Relaxed structures from a DFT study of gaseous MoO(NMe2); name: (dimethylamido)oxomolybdenum

They can include metastable forms and fragments. An ion may have rearranged or come apart. Learned potentials proposed many of the starting structures.

The neutral form of MoO(NMe2) (2 C, 6 H, 1 Mo, 1 N and 1 O atoms, quartet), relaxed in ωB97X-D3(BJ):
11
pbc="F F F"
Mo 0.513 0.409 2.051
O 1.213 1.732 2.805
C 0.192 0.82 -1.018
N 0.06 0.059 0.203
C -0.542 -1.253 0.025
H -0.788 0.992 -1.483
H 0.647 1.789 -0.805
H 0.823 0.292 -1.745
H -1.559 -1.178 -0.381
H -0.616 -1.778 0.99
H 0.057 -1.884 -0.642

The cation of MoO(NMe2) (2 C, 6 H, 1 Mo, 1 N and 1 O atoms, charge +1, triplet), relaxed in ωB97X-D3(BJ):
11
pbc="F F F"
Mo 0.126 -0.261 2.074
O 0.763 0.769 3.172
C 0.431 1.073 -0.687
N 0.026 0.004 0.217
C -0.607 -1.163 -0.397
H -0.443 1.454 -1.223
H 0.886 1.885 -0.121
H 1.154 0.69 -1.412
H -1.534 -0.885 -0.905
H -0.873 -1.91 0.379
H 0.071 -1.656 -1.097

The anion of MoO(NMe2) (2 C, 6 H, 1 Mo, 1 N and 1 O atoms, charge -1, triplet), relaxed in ωB97X-D3(BJ):
11
pbc="F F F"
Mo 0.284 -0.155 2.194
O 0.942 0.92 3.333
C 0.325 1.022 -0.677
N 0.012 -0.047 0.229
C -0.577 -1.185 -0.437
H -0.574 1.392 -1.201
H 0.765 1.859 -0.131
H 1.045 0.706 -1.453
H -1.522 -0.921 -0.943
H -0.802 -1.978 0.284
H 0.101 -1.613 -1.197
